Relaxed point defects in As2S3 (P-1)

Each is one defect in a periodic cell, named by the atoms that it adds and removes. Nearby atoms may have rearranged, and its site needn't be the most stable one. Unless it was free, the lattice is the bulk crystal's, which may come from another functional.

One As vacancy (As23S36, net moment 1 μB), relaxed in r2SCAN+rVV10:
59
Lattice="5.7815 8.8072 -0.0087 14.0234 10.9419 9.7021 14.8175 6.673 -9.7773" pbc="T T T"
S 15.785 7.625 -8.578
S 12.654 6.095 -7.34
S 16.956 10.534 -7.293
As 16.115 8.564 -6.526
As 19.271 12.944 -6.528
S 14.068 9.438 -6.086
S 21.325 13.829 -6.131
S 10.85 10.412 -3.655
S 18.073 14.779 -3.735
S 23.9 14.836 -3.734
S 16.685 10.614 -3.527
As 10.265 6.881 -3.251
As 21.846 15.693 -3.302
As 12.905 11.271 -3.226
S 18.583 10.94 -2.748
S 20.982 13.702 -2.596
S 13.734 9.284 -2.467
S 15.185 13.727 -2.487
As 19.027 14.391 -1.726
As 30.549 23.168 -1.686
As 7.423 5.595 -1.628
As 9.994 9.947 -1.586
As 15.693 9.93 -1.567
As 27.328 18.828 -1.626
S 22.235 16.641 -1.262
S 29.91 21.041 -1.256
S 10.625 7.81 -1.199
S 18.418 12.234 -1.168
S 12.603 12.259 -1.192
S 12.488 9.75 1.141
S 16.276 14.091 1.123
S 22.037 14.106 1.09
S 24.074 18.516 1.099
S 4.763 5.288 1.211
As 18.885 16.414 1.513
As 24.682 16.378 1.54
As 7.347 7.612 1.576
As 15.646 11.966 1.587
As 27.204 20.787 1.554
As 4.119 3.165 1.663
S 9.371 8.253 2.346
S 20.901 17.072 2.29
S 19.432 12.649 2.395
S 13.68 12.649 2.458
As 15.971 15.097 3.149
As 21.708 15.112 3.115
As 12.839 10.668 3.205
As 24.395 19.477 3.152
S 16.564 11.525 3.625
S 18.029 15.948 3.58
S 23.76 15.953 3.586
S 10.808 11.542 3.702
S 20.563 17.002 6.023
S 13.332 12.509 6.105
As 18.487 17.826 6.44
As 15.417 13.361 6.503
S 17.711 15.837 7.23
S 22.009 20.218 7.329
S 12.876 9.973 8.516
